Relaxed surfaces of CdSbP (C2)

Miller indices refer to the conventional cell with roughly a = 4.8 Å, b = 11.7 Å, c = 6.3 Å, beta = 111.1°. A slab's termination, or an adsorbate's site, needn't be the most stable one. Unless it was free, the lattice is the bulk crystal's, which may come from another functional.

A (001) slab (8 Cd, 8 P and 8 Sb atoms), relaxed in r2SCAN+rVV10:
24
Lattice="4.7491 0 0 0 11.4946 0 0 0 25.9212" pbc="T T F"
Cd 1.335 3.791 7.909
Sb 3.136 1.832 8.724
Sb 0.585 7.734 8.688
P 1.902 9.857 9.081
P 4.029 4.168 9.259
Cd 2.198 5.948 10.152
Cd 0.038 11.244 10.17
P 0.486 4.102 11.121
P 2.842 9.815 11.073
Sb 1.689 1.853 11.212
Sb 4.151 7.627 11.275
Cd 3.56 3.314 12.943
Cd 1.266 9.062 12.979
Sb 0.675 1.88 14.646
Sb 3.137 7.601 14.709
P 1.984 4.068 14.848
P 4.34 9.85 14.8
Cd 2.628 0.201 15.769
Cd 0.039 5.496 15.751
P 0.797 9.915 16.662
P 2.925 4.11 16.84
Sb 4.241 1.986 17.233
Sb 1.69 7.58 17.197
Cd 3.491 9.538 18.012

A (001) slab with O added as an adsorbate (16 Cd, 1 O, 16 P and 16 Sb atoms), relaxed in r2SCAN+rVV10 with the first 34 atoms held:
49
Lattice="9.4982 0 0 0 11.4946 0 0 0 25.9212" pbc="T T F"
Cd 1.335 3.791 6.659
Cd 6.084 3.791 6.659
Sb 0.585 7.734 7.438
Sb 5.334 7.734 7.438
Sb 3.136 1.832 7.474
Sb 7.885 1.832 7.474
P 1.902 9.857 7.831
P 6.651 9.857 7.831
P 4.029 4.168 8.009
P 8.778 4.168 8.009
Cd 2.198 5.948 8.902
Cd 6.947 5.948 8.902
Cd 0.038 11.244 8.92
Cd 4.787 11.244 8.92
P 2.842 9.815 9.823
P 7.592 9.815 9.823
P 0.486 4.102 9.871
P 5.235 4.102 9.871
Sb 1.689 1.853 9.962
Sb 6.439 1.853 9.962
Sb 4.151 7.627 10.025
Sb 8.9 7.627 10.025
Cd 3.56 3.314 11.693
Cd 8.309 3.314 11.693
Cd 1.266 9.062 11.729
Cd 6.015 9.062 11.729
Sb 0.675 1.88 13.396
Sb 5.424 1.88 13.396
Sb 3.137 7.601 13.459
Sb 7.886 7.601 13.459
P 1.984 4.068 13.598
P 6.733 4.068 13.598
P 4.34 9.85 13.55
P 9.09 9.85 13.55
Cd 7.571 0.199 12.766
Cd 2.451 0.003 14.683
Cd 0.101 5.529 14.673
Cd 5.011 5.783 14.753
P 5.551 9.789 15.445
P 3.156 4.127 15.488
P 0.45 10.077 15.548
P 7.664 4.149 15.593
Cd 7.046 0.318 15.787
Sb 1.458 7.771 15.889
Sb 4.211 1.795 15.975
Sb 9.097 2.125 16.042
Sb 6.726 7.635 16.028
O 2.168 4.527 16.567
Cd 3.532 9.269 16.759

A (001) slab with O added as an adsorbate (16 Cd, 1 O, 16 P and 16 Sb atoms), relaxed in r2SCAN+rVV10 with the first 34 atoms held:
49
Lattice="9.4982 0 0 0 11.4946 0 0 0 25.9212" pbc="T T F"
Cd 1.335 3.791 6.659
Cd 6.084 3.791 6.659
Sb 0.585 7.734 7.438
Sb 5.334 7.734 7.438
Sb 3.136 1.832 7.474
Sb 7.885 1.832 7.474
P 1.902 9.857 7.831
P 6.651 9.857 7.831
P 4.029 4.168 8.009
P 8.778 4.168 8.009
Cd 2.198 5.948 8.902
Cd 6.947 5.948 8.902
Cd 0.038 11.244 8.92
Cd 4.787 11.244 8.92
P 2.842 9.815 9.823
P 7.592 9.815 9.823
P 0.486 4.102 9.871
P 5.235 4.102 9.871
Sb 1.689 1.853 9.962
Sb 6.439 1.853 9.962
Sb 4.151 7.627 10.025
Sb 8.9 7.627 10.025
Cd 3.56 3.314 11.693
Cd 8.309 3.314 11.693
Cd 1.266 9.062 11.729
Cd 6.015 9.062 11.729
Sb 0.675 1.88 13.396
Sb 5.424 1.88 13.396
Sb 3.137 7.601 13.459
Sb 7.886 7.601 13.459
P 1.984 4.068 13.598
P 6.733 4.068 13.598
P 4.34 9.85 13.55
P 9.09 9.85 13.55
Cd 2.663 0.219 14.145
Cd 4.734 5.42 14.468
Cd 0.169 5.637 14.616
Cd 7.378 0.128 14.768
P 5.536 9.883 15.43
P 0.884 9.986 15.357
P 2.858 4.082 15.615
P 7.742 4.174 15.554
Sb 6.249 7.513 15.888
Sb 4.257 2.006 16.011
Sb 9.003 2.035 15.982
Sb 1.97 7.782 16.085
O 9.428 10.265 16.581
Cd 3.416 10.598 16.651
Cd 8.673 8.194 16.86

A (001) slab with O added as an adsorbate (16 Cd, 1 O, 16 P and 16 Sb atoms), relaxed in r2SCAN+rVV10 with the first 34 atoms held:
49
Lattice="9.4982 0 0 0 11.4946 0 0 0 25.9212" pbc="T T F"
Cd 1.335 3.791 6.659
Cd 6.084 3.791 6.659
Sb 0.585 7.734 7.438
Sb 5.334 7.734 7.438
Sb 3.136 1.832 7.474
Sb 7.885 1.832 7.474
P 1.902 9.857 7.831
P 6.651 9.857 7.831
P 4.029 4.168 8.009
P 8.778 4.168 8.009
Cd 2.198 5.948 8.902
Cd 6.947 5.948 8.902
Cd 0.038 11.244 8.92
Cd 4.787 11.244 8.92
P 2.842 9.815 9.823
P 7.592 9.815 9.823
P 0.486 4.102 9.871
P 5.235 4.102 9.871
Sb 1.689 1.853 9.962
Sb 6.439 1.853 9.962
Sb 4.151 7.627 10.025
Sb 8.9 7.627 10.025
Cd 3.56 3.314 11.693
Cd 8.309 3.314 11.693
Cd 1.266 9.062 11.729
Cd 6.015 9.062 11.729
Sb 0.675 1.88 13.396
Sb 5.424 1.88 13.396
Sb 3.137 7.601 13.459
Sb 7.886 7.601 13.459
P 1.984 4.068 13.598
P 6.733 4.068 13.598
P 4.34 9.85 13.55
P 9.09 9.85 13.55
Cd 2.597 0.112 14.053
Cd 4.765 5.49 14.449
Cd 7.352 0.158 14.591
Cd 0.109 5.583 14.632
P 5.525 9.911 15.433
P 0.759 9.954 15.426
P 7.714 4.102 15.582
P 2.91 4.151 15.608
Sb 6.337 7.566 15.908
Sb 9.008 1.966 15.976
Sb 1.84 7.698 16.005
Sb 4.436 2.184 16.122
O 3.111 0.71 16.158
Cd 3.344 10.094 16.71
Cd 8.362 9.159 16.79

A (001) slab with O added as an adsorbate (16 Cd, 1 O, 16 P and 16 Sb atoms), relaxed in r2SCAN+rVV10 with the first 34 atoms held:
49
Lattice="9.4982 0 0 0 11.4946 0 0 0 25.9212" pbc="T T F"
Cd 1.335 3.791 6.659
Cd 6.084 3.791 6.659
Sb 0.585 7.734 7.438
Sb 5.334 7.734 7.438
Sb 3.136 1.832 7.474
Sb 7.885 1.832 7.474
P 1.902 9.857 7.831
P 6.651 9.857 7.831
P 4.029 4.168 8.009
P 8.778 4.168 8.009
Cd 2.198 5.948 8.902
Cd 6.947 5.948 8.902
Cd 0.038 11.244 8.92
Cd 4.787 11.244 8.92
P 2.842 9.815 9.823
P 7.592 9.815 9.823
P 0.486 4.102 9.871
P 5.235 4.102 9.871
Sb 1.689 1.853 9.962
Sb 6.439 1.853 9.962
Sb 4.151 7.627 10.025
Sb 8.9 7.627 10.025
Cd 3.56 3.314 11.693
Cd 8.309 3.314 11.693
Cd 1.266 9.062 11.729
Cd 6.015 9.062 11.729
Sb 0.675 1.88 13.396
Sb 5.424 1.88 13.396
Sb 3.137 7.601 13.459
Sb 7.886 7.601 13.459
P 1.984 4.068 13.598
P 6.733 4.068 13.598
P 4.34 9.85 13.55
P 9.09 9.85 13.55
Cd 2.686 0.215 14.151
Cd 0.004 5.472 14.443
Cd 4.755 5.484 14.514
Cd 7.348 0.137 14.593
P 5.568 9.92 15.403
P 0.792 10.006 15.379
P 2.87 4.09 15.614
P 7.684 4.088 15.59
Sb 6.362 7.587 15.932
Sb 4.261 2.004 16.019
Sb 8.99 1.956 15.968
Sb 1.794 7.764 16.026
Cd 3.513 10.672 16.744
Cd 8.35 9.294 16.766
O 2.865 8.734 17.313

A (001) slab with O added as an adsorbate (16 Cd, 1 O, 16 P and 16 Sb atoms), relaxed in r2SCAN+rVV10 with the first 34 atoms held:
49
Lattice="9.4982 0 0 0 11.4946 0 0 0 25.9212" pbc="T T F"
Cd 1.335 3.791 6.659
Cd 6.084 3.791 6.659
Sb 0.585 7.734 7.438
Sb 5.334 7.734 7.438
Sb 3.136 1.832 7.474
Sb 7.885 1.832 7.474
P 1.902 9.857 7.831
P 6.651 9.857 7.831
P 4.029 4.168 8.009
P 8.778 4.168 8.009
Cd 2.198 5.948 8.902
Cd 6.947 5.948 8.902
Cd 0.038 11.244 8.92
Cd 4.787 11.244 8.92
P 2.842 9.815 9.823
P 7.592 9.815 9.823
P 0.486 4.102 9.871
P 5.235 4.102 9.871
Sb 1.689 1.853 9.962
Sb 6.439 1.853 9.962
Sb 4.151 7.627 10.025
Sb 8.9 7.627 10.025
Cd 3.56 3.314 11.693
Cd 8.309 3.314 11.693
Cd 1.266 9.062 11.729
Cd 6.015 9.062 11.729
Sb 0.675 1.88 13.396
Sb 5.424 1.88 13.396
Sb 3.137 7.601 13.459
Sb 7.886 7.601 13.459
P 1.984 4.068 13.598
P 6.733 4.068 13.598
P 4.34 9.85 13.55
P 9.09 9.85 13.55
Cd 7.534 0.174 12.685
Cd 2.713 0.247 14.299
Cd 0.049 5.495 14.567
Cd 4.891 5.653 14.827
P 5.452 9.764 15.508
P 3.003 4.063 15.556
P 7.671 4.098 15.584
Cd 7.264 0.046 15.743
P 0.171 9.798 15.717
Sb 1.518 7.557 15.895
Sb 4.27 1.917 15.974
Sb 9.119 2.079 16.034
Sb 6.602 7.569 16.005
O 1.397 10.795 15.954
Cd 3.249 9.58 16.667

A (001) slab with S added as an adsorbate (16 Cd, 16 P, 1 S and 16 Sb atoms), relaxed in r2SCAN+rVV10 with the first 34 atoms held:
49
Lattice="9.4982 0 0 0 11.4946 0 0 0 25.9212" pbc="T T F"
Cd 1.335 3.791 6.659
Cd 6.084 3.791 6.659
Sb 0.585 7.734 7.438
Sb 5.334 7.734 7.438
Sb 3.136 1.832 7.474
Sb 7.885 1.832 7.474
P 1.902 9.857 7.831
P 6.651 9.857 7.831
P 4.029 4.168 8.009
P 8.778 4.168 8.009
Cd 2.198 5.948 8.902
Cd 6.947 5.948 8.902
Cd 0.038 11.244 8.92
Cd 4.787 11.244 8.92
P 2.842 9.815 9.823
P 7.592 9.815 9.823
P 0.486 4.102 9.871
P 5.235 4.102 9.871
Sb 1.689 1.853 9.962
Sb 6.439 1.853 9.962
Sb 4.151 7.627 10.025
Sb 8.9 7.627 10.025
Cd 3.56 3.314 11.693
Cd 8.309 3.314 11.693
Cd 1.266 9.062 11.729
Cd 6.015 9.062 11.729
Sb 0.675 1.88 13.396
Sb 5.424 1.88 13.396
Sb 3.137 7.601 13.459
Sb 7.886 7.601 13.459
P 1.984 4.068 13.598
P 6.733 4.068 13.598
P 4.34 9.85 13.55
P 9.09 9.85 13.55
Cd 2.614 0.137 14.27
Cd 4.802 5.547 14.361
Cd 7.341 0.144 14.613
Cd 0.109 5.587 14.592
P 0.753 9.925 15.407
P 5.542 9.864 15.417
P 7.709 4.13 15.577
P 2.961 4.243 15.586
Sb 6.378 7.531 15.91
Sb 8.977 1.987 15.972
Sb 1.839 7.687 16.002
Sb 4.64 2.427 16.149
S 2.851 0.835 16.807
Cd 8.341 9.212 16.801
Cd 3.475 9.898 16.868

A (001) slab with S added as an adsorbate (16 Cd, 16 P, 1 S and 16 Sb atoms), relaxed in r2SCAN+rVV10 with the first 34 atoms held:
49
Lattice="9.4982 0 0 0 11.4946 0 0 0 25.9212" pbc="T T F"
Cd 1.335 3.791 6.659
Cd 6.084 3.791 6.659
Sb 0.585 7.734 7.438
Sb 5.334 7.734 7.438
Sb 3.136 1.832 7.474
Sb 7.885 1.832 7.474
P 1.902 9.857 7.831
P 6.651 9.857 7.831
P 4.029 4.168 8.009
P 8.778 4.168 8.009
Cd 2.198 5.948 8.902
Cd 6.947 5.948 8.902
Cd 0.038 11.244 8.92
Cd 4.787 11.244 8.92
P 2.842 9.815 9.823
P 7.592 9.815 9.823
P 0.486 4.102 9.871
P 5.235 4.102 9.871
Sb 1.689 1.853 9.962
Sb 6.439 1.853 9.962
Sb 4.151 7.627 10.025
Sb 8.9 7.627 10.025
Cd 3.56 3.314 11.693
Cd 8.309 3.314 11.693
Cd 1.266 9.062 11.729
Cd 6.015 9.062 11.729
Sb 0.675 1.88 13.396
Sb 5.424 1.88 13.396
Sb 3.137 7.601 13.459
Sb 7.886 7.601 13.459
P 1.984 4.068 13.598
P 6.733 4.068 13.598
P 4.34 9.85 13.55
P 9.09 9.85 13.55
Cd 7.422 0.202 14.196
Cd 0.018 5.486 14.54
Cd 4.76 5.482 14.53
Cd 2.584 0.129 14.613
P 0.783 9.927 15.416
P 5.531 9.985 15.392
P 2.92 4.075 15.596
P 7.623 4.093 15.614
Sb 1.625 7.608 15.941
Sb 6.422 7.675 15.92
Sb 4.239 1.95 15.968
Sb 9.007 2.002 16.014
Cd 3.602 9.32 16.824
Cd 8.258 10.7 16.826
S 7.453 8.615 17.902

A (001) slab with S added as an adsorbate (16 Cd, 16 P, 1 S and 16 Sb atoms), relaxed in r2SCAN+rVV10 with the first 34 atoms held:
49
Lattice="9.4982 0 0 0 11.4946 0 0 0 25.9212" pbc="T T F"
Cd 1.335 3.791 6.659
Cd 6.084 3.791 6.659
Sb 0.585 7.734 7.438
Sb 5.334 7.734 7.438
Sb 3.136 1.832 7.474
Sb 7.885 1.832 7.474
P 1.902 9.857 7.831
P 6.651 9.857 7.831
P 4.029 4.168 8.009
P 8.778 4.168 8.009
Cd 2.198 5.948 8.902
Cd 6.947 5.948 8.902
Cd 0.038 11.244 8.92
Cd 4.787 11.244 8.92
P 2.842 9.815 9.823
P 7.592 9.815 9.823
P 0.486 4.102 9.871
P 5.235 4.102 9.871
Sb 1.689 1.853 9.962
Sb 6.439 1.853 9.962
Sb 4.151 7.627 10.025
Sb 8.9 7.627 10.025
Cd 3.56 3.314 11.693
Cd 8.309 3.314 11.693
Cd 1.266 9.062 11.729
Cd 6.015 9.062 11.729
Sb 0.675 1.88 13.396
Sb 5.424 1.88 13.396
Sb 3.137 7.601 13.459
Sb 7.886 7.601 13.459
P 1.984 4.068 13.598
P 6.733 4.068 13.598
P 4.34 9.85 13.55
P 9.09 9.85 13.55
Cd 2.739 0.255 13.975
Cd 4.76 5.464 14.447
Cd 0.164 5.659 14.655
Cd 7.32 0.121 14.779
P 1.096 9.865 15.225
P 7.727 4.19 15.548
P 5.422 9.924 15.494
P 2.871 4.127 15.607
Sb 6.296 7.572 15.898
Sb 8.975 2.046 15.973
Sb 4.292 2.083 16.032
Sb 1.947 7.614 16.028
Cd 3.286 10.876 16.704
Cd 8.643 8.428 16.99
S 0.455 10.572 17.17

A (001) slab with S added as an adsorbate (16 Cd, 16 P, 1 S and 16 Sb atoms), relaxed in r2SCAN+rVV10 with the first 34 atoms held:
49
Lattice="9.4982 0 0 0 11.4946 0 0 0 25.9212" pbc="T T F"
Cd 1.335 3.791 6.659
Cd 6.084 3.791 6.659
Sb 0.585 7.734 7.438
Sb 5.334 7.734 7.438
Sb 3.136 1.832 7.474
Sb 7.885 1.832 7.474
P 1.902 9.857 7.831
P 6.651 9.857 7.831
P 4.029 4.168 8.009
P 8.778 4.168 8.009
Cd 2.198 5.948 8.902
Cd 6.947 5.948 8.902
Cd 0.038 11.244 8.92
Cd 4.787 11.244 8.92
P 2.842 9.815 9.823
P 7.592 9.815 9.823
P 0.486 4.102 9.871
P 5.235 4.102 9.871
Sb 1.689 1.853 9.962
Sb 6.439 1.853 9.962
Sb 4.151 7.627 10.025
Sb 8.9 7.627 10.025
Cd 3.56 3.314 11.693
Cd 8.309 3.314 11.693
Cd 1.266 9.062 11.729
Cd 6.015 9.062 11.729
Sb 0.675 1.88 13.396
Sb 5.424 1.88 13.396
Sb 3.137 7.601 13.459
Sb 7.886 7.601 13.459
P 1.984 4.068 13.598
P 6.733 4.068 13.598
P 4.34 9.85 13.55
P 9.09 9.85 13.55
Cd 2.812 0.188 12.695
Cd 7.225 0.027 14.667
Cd 0.262 5.784 14.716
Cd 4.85 5.496 14.832
P 7.965 4.045 15.43
P 0.787 9.78 15.449
P 5.203 10.135 15.533
P 2.862 4.111 15.609
Cd 2.453 0.162 15.728
Sb 6.192 7.83 15.891
Sb 9.012 1.781 15.982
Sb 4.344 2.114 16.042
Sb 1.958 7.619 16.024
Cd 8.291 9.262 16.805
S 6.715 4.55 16.936

A (001) slab with S added as an adsorbate (16 Cd, 16 P, 1 S and 16 Sb atoms), relaxed in r2SCAN+rVV10 with the first 34 atoms held:
49
Lattice="9.4982 0 0 0 11.4946 0 0 0 25.9212" pbc="T T F"
Cd 1.335 3.791 6.659
Cd 6.084 3.791 6.659
Sb 0.585 7.734 7.438
Sb 5.334 7.734 7.438
Sb 3.136 1.832 7.474
Sb 7.885 1.832 7.474
P 1.902 9.857 7.831
P 6.651 9.857 7.831
P 4.029 4.168 8.009
P 8.778 4.168 8.009
Cd 2.198 5.948 8.902
Cd 6.947 5.948 8.902
Cd 0.038 11.244 8.92
Cd 4.787 11.244 8.92
P 2.842 9.815 9.823
P 7.592 9.815 9.823
P 0.486 4.102 9.871
P 5.235 4.102 9.871
Sb 1.689 1.853 9.962
Sb 6.439 1.853 9.962
Sb 4.151 7.627 10.025
Sb 8.9 7.627 10.025
Cd 3.56 3.314 11.693
Cd 8.309 3.314 11.693
Cd 1.266 9.062 11.729
Cd 6.015 9.062 11.729
Sb 0.675 1.88 13.396
Sb 5.424 1.88 13.396
Sb 3.137 7.601 13.459
Sb 7.886 7.601 13.459
P 1.984 4.068 13.598
P 6.733 4.068 13.598
P 4.34 9.85 13.55
P 9.09 9.85 13.55
Cd 2.583 0.116 14.48
Cd 0.132 5.609 14.646
Cd 4.952 5.676 14.741
Cd 7.255 0.067 14.756
P 0.784 9.85 15.344
P 2.981 4.137 15.549
P 7.736 4.098 15.545
P 5.313 9.942 15.562
Sb 1.828 7.57 15.917
Sb 8.978 1.938 15.979
Sb 4.188 1.98 15.96
Sb 6.642 7.812 16.056
Cd 3.178 9.949 17.16
Cd 8.926 9.221 17.447
S 1.358 9.959 18.811

A (001) slab (16 Cd, 16 P and 16 Sb atoms), relaxed in r2SCAN+rVV10 with the first 34 atoms held:
48
Lattice="9.4982 0 0 0 11.4946 0 0 0 25.9212" pbc="T T F"
Cd 1.335 3.791 6.659
Cd 6.084 3.791 6.659
Sb 0.585 7.734 7.438
Sb 5.334 7.734 7.438
Sb 3.136 1.832 7.474
Sb 7.885 1.832 7.474
P 1.902 9.857 7.831
P 6.651 9.857 7.831
P 4.029 4.168 8.009
P 8.778 4.168 8.009
Cd 2.198 5.948 8.902
Cd 6.947 5.948 8.902
Cd 0.038 11.244 8.92
Cd 4.787 11.244 8.92
P 2.842 9.815 9.823
P 7.592 9.815 9.823
P 0.486 4.102 9.871
P 5.235 4.102 9.871
Sb 1.689 1.853 9.962
Sb 6.439 1.853 9.962
Sb 4.151 7.627 10.025
Sb 8.9 7.627 10.025
Cd 3.56 3.314 11.693
Cd 8.309 3.314 11.693
Cd 1.266 9.062 11.729
Cd 6.015 9.062 11.729
Sb 0.675 1.88 13.396
Sb 5.424 1.88 13.396
Sb 3.137 7.601 13.459
Sb 7.886 7.601 13.459
P 1.984 4.068 13.598
P 6.733 4.068 13.598
P 4.34 9.85 13.55
P 9.09 9.85 13.55
Cd 2.651 0.218 14.362
Cd 4.757 5.461 14.467
Cd 7.361 0.176 14.576
Cd 0.097 5.563 14.6
P 0.789 9.942 15.42
P 5.546 9.898 15.414
P 2.908 4.085 15.6
P 7.703 4.12 15.577
Sb 6.374 7.556 15.928
Sb 4.227 1.958 15.993
Sb 8.99 1.984 15.977
Sb 1.8 7.652 15.985
Cd 3.396 9.95 16.708
Cd 8.323 9.288 16.787

A (001) slab with S added as an adsorbate (16 Cd, 16 P, 1 S and 16 Sb atoms), relaxed in r2SCAN+rVV10 with the first 34 atoms held:
49
Lattice="9.4982 0 0 0 11.4946 0 0 0 25.9212" pbc="T T F"
Cd 1.335 3.791 6.659
Cd 6.084 3.791 6.659
Sb 0.585 7.734 7.438
Sb 5.334 7.734 7.438
Sb 3.136 1.832 7.474
Sb 7.885 1.832 7.474
P 1.902 9.857 7.831
P 6.651 9.857 7.831
P 4.029 4.168 8.009
P 8.778 4.168 8.009
Cd 2.198 5.948 8.902
Cd 6.947 5.948 8.902
Cd 0.038 11.244 8.92
Cd 4.787 11.244 8.92
P 2.842 9.815 9.823
P 7.592 9.815 9.823
P 0.486 4.102 9.871
P 5.235 4.102 9.871
Sb 1.689 1.853 9.962
Sb 6.439 1.853 9.962
Sb 4.151 7.627 10.025
Sb 8.9 7.627 10.025
Cd 3.56 3.314 11.693
Cd 8.309 3.314 11.693
Cd 1.266 9.062 11.729
Cd 6.015 9.062 11.729
Sb 0.675 1.88 13.396
Sb 5.424 1.88 13.396
Sb 3.137 7.601 13.459
Sb 7.886 7.601 13.459
P 1.984 4.068 13.598
P 6.733 4.068 13.598
P 4.34 9.85 13.55
P 9.09 9.85 13.55
Cd 2.847 0.232 12.818
Cd 4.863 5.59 14.548
Cd 0.094 5.546 14.683
Cd 7.249 11.468 14.653
P 0.627 9.953 15.539
P 5.249 10.101 15.537
P 7.675 4.066 15.569
P 2.996 4.175 15.558
Cd 2.122 0.512 15.801
Sb 6.217 7.801 15.842
Sb 8.863 1.882 15.945
Sb 4.342 2.109 16.03
Sb 2.447 8.258 16.153
Cd 8.648 8.306 16.888
S 0.892 6.522 16.981

A (001) slab with S added as an adsorbate (16 Cd, 16 P, 1 S and 16 Sb atoms), relaxed in r2SCAN+rVV10 with the first 34 atoms held:
49
Lattice="9.4982 0 0 0 11.4946 0 0 0 25.9212" pbc="T T F"
Cd 1.335 3.791 6.659
Cd 6.084 3.791 6.659
Sb 0.585 7.734 7.438
Sb 5.334 7.734 7.438
Sb 3.136 1.832 7.474
Sb 7.885 1.832 7.474
P 1.902 9.857 7.831
P 6.651 9.857 7.831
P 4.029 4.168 8.009
P 8.778 4.168 8.009
Cd 2.198 5.948 8.902
Cd 6.947 5.948 8.902
Cd 0.038 11.244 8.92
Cd 4.787 11.244 8.92
P 2.842 9.815 9.823
P 7.592 9.815 9.823
P 0.486 4.102 9.871
P 5.235 4.102 9.871
Sb 1.689 1.853 9.962
Sb 6.439 1.853 9.962
Sb 4.151 7.627 10.025
Sb 8.9 7.627 10.025
Cd 3.56 3.314 11.693
Cd 8.309 3.314 11.693
Cd 1.266 9.062 11.729
Cd 6.015 9.062 11.729
Sb 0.675 1.88 13.396
Sb 5.424 1.88 13.396
Sb 3.137 7.601 13.459
Sb 7.886 7.601 13.459
P 1.984 4.068 13.598
P 6.733 4.068 13.598
P 4.34 9.85 13.55
P 9.09 9.85 13.55
Cd 2.782 0.175 12.688
Cd 7.484 0.247 14.346
Cd 4.799 5.502 14.537
Cd 0.149 5.661 14.778
P 7.756 4.095 15.55
P 0.719 9.749 15.499
P 2.905 4.151 15.575
Cd 2.38 0.183 15.728
P 4.718 9.571 15.74
Sb 6.3 7.485 15.884
Sb 9.047 1.97 15.975
Sb 4.331 2.127 16.045
Sb 1.856 7.548 15.999
S 6.107 11.003 16.489
Cd 8.086 9.444 16.734

A (001) slab with S added as an adsorbate (16 Cd, 16 P, 1 S and 16 Sb atoms), relaxed in r2SCAN+rVV10 with the first 34 atoms held:
49
Lattice="9.4982 0 0 0 11.4946 0 0 0 25.9212" pbc="T T F"
Cd 1.335 3.791 6.659
Cd 6.084 3.791 6.659
Sb 0.585 7.734 7.438
Sb 5.334 7.734 7.438
Sb 3.136 1.832 7.474
Sb 7.885 1.832 7.474
P 1.902 9.857 7.831
P 6.651 9.857 7.831
P 4.029 4.168 8.009
P 8.778 4.168 8.009
Cd 2.198 5.948 8.902
Cd 6.947 5.948 8.902
Cd 0.038 11.244 8.92
Cd 4.787 11.244 8.92
P 2.842 9.815 9.823
P 7.592 9.815 9.823
P 0.486 4.102 9.871
P 5.235 4.102 9.871
Sb 1.689 1.853 9.962
Sb 6.439 1.853 9.962
Sb 4.151 7.627 10.025
Sb 8.9 7.627 10.025
Cd 3.56 3.314 11.693
Cd 8.309 3.314 11.693
Cd 1.266 9.062 11.729
Cd 6.015 9.062 11.729
Sb 0.675 1.88 13.396
Sb 5.424 1.88 13.396
Sb 3.137 7.601 13.459
Sb 7.886 7.601 13.459
P 1.984 4.068 13.598
P 6.733 4.068 13.598
P 4.34 9.85 13.55
P 9.09 9.85 13.55
Cd 2.798 0.173 12.606
Cd 7.221 0.047 14.59
Cd 4.792 5.516 14.561
Cd 0.125 5.664 14.857
P 0.813 9.759 15.428
P 5.218 10.091 15.54
Cd 2.55 0.077 15.636
P 2.918 4.13 15.586
P 7.714 4.05 15.568
Sb 6.177 7.764 15.817
Sb 8.979 1.883 15.978
Sb 4.353 2.109 16.036
Sb 1.894 7.565 16.01
Cd 8.361 10.116 16.924
S 7.163 8.295 17.958

A (001) slab with S added as an adsorbate (16 Cd, 16 P, 1 S and 16 Sb atoms), relaxed in r2SCAN+rVV10 with the first 34 atoms held:
49
Lattice="9.4982 0 0 0 11.4946 0 0 0 25.9212" pbc="T T F"
Cd 1.335 3.791 6.659
Cd 6.084 3.791 6.659
Sb 0.585 7.734 7.438
Sb 5.334 7.734 7.438
Sb 3.136 1.832 7.474
Sb 7.885 1.832 7.474
P 1.902 9.857 7.831
P 6.651 9.857 7.831
P 4.029 4.168 8.009
P 8.778 4.168 8.009
Cd 2.198 5.948 8.902
Cd 6.947 5.948 8.902
Cd 0.038 11.244 8.92
Cd 4.787 11.244 8.92
P 2.842 9.815 9.823
P 7.592 9.815 9.823
P 0.486 4.102 9.871
P 5.235 4.102 9.871
Sb 1.689 1.853 9.962
Sb 6.439 1.853 9.962
Sb 4.151 7.627 10.025
Sb 8.9 7.627 10.025
Cd 3.56 3.314 11.693
Cd 8.309 3.314 11.693
Cd 1.266 9.062 11.729
Cd 6.015 9.062 11.729
Sb 0.675 1.88 13.396
Sb 5.424 1.88 13.396
Sb 3.137 7.601 13.459
Sb 7.886 7.601 13.459
P 1.984 4.068 13.598
P 6.733 4.068 13.598
P 4.34 9.85 13.55
P 9.09 9.85 13.55
Cd 2.73 0.159 14.212
Cd 4.842 5.568 14.452
Cd 0.244 5.732 14.608
Cd 7.207 11.38 14.618
P 1.051 9.902 15.296
P 7.747 4.322 15.538
P 2.962 4.215 15.579
P 5.286 9.985 15.558
Sb 8.645 2.031 15.844
Sb 6.251 7.674 15.862
Sb 4.326 2.12 16.076
Sb 2.023 7.69 16.077
Cd 1.677 1.384 16.704
Cd 8.736 8.07 16.881
S 0.167 10.474 17.131

A (001) slab with S added as an adsorbate (16 Cd, 16 P, 1 S and 16 Sb atoms), relaxed in r2SCAN+rVV10 with the first 34 atoms held:
49
Lattice="9.4982 0 0 0 11.4946 0 0 0 25.9212" pbc="T T F"
Cd 1.335 3.791 6.659
Cd 6.084 3.791 6.659
Sb 0.585 7.734 7.438
Sb 5.334 7.734 7.438
Sb 3.136 1.832 7.474
Sb 7.885 1.832 7.474
P 1.902 9.857 7.831
P 6.651 9.857 7.831
P 4.029 4.168 8.009
P 8.778 4.168 8.009
Cd 2.198 5.948 8.902
Cd 6.947 5.948 8.902
Cd 0.038 11.244 8.92
Cd 4.787 11.244 8.92
P 2.842 9.815 9.823
P 7.592 9.815 9.823
P 0.486 4.102 9.871
P 5.235 4.102 9.871
Sb 1.689 1.853 9.962
Sb 6.439 1.853 9.962
Sb 4.151 7.627 10.025
Sb 8.9 7.627 10.025
Cd 3.56 3.314 11.693
Cd 8.309 3.314 11.693
Cd 1.266 9.062 11.729
Cd 6.015 9.062 11.729
Sb 0.675 1.88 13.396
Sb 5.424 1.88 13.396
Sb 3.137 7.601 13.459
Sb 7.886 7.601 13.459
P 1.984 4.068 13.598
P 6.733 4.068 13.598
P 4.34 9.85 13.55
P 9.09 9.85 13.55
Cd 7.213 11.441 14.552
Cd 2.563 0.032 14.684
Cd 4.874 5.616 14.662
Cd 0.21 5.709 14.759
P 2.975 4.113 15.548
P 0.684 9.866 15.459
P 5.33 9.96 15.504
P 7.692 4.231 15.574
Sb 8.746 1.98 15.789
Sb 6.433 7.734 15.911
Sb 4.195 1.961 15.965
Sb 1.876 7.699 16.004
Cd 8.411 8.886 17.45
Cd 0.263 0.236 17.627
S 9.427 10.066 19.279
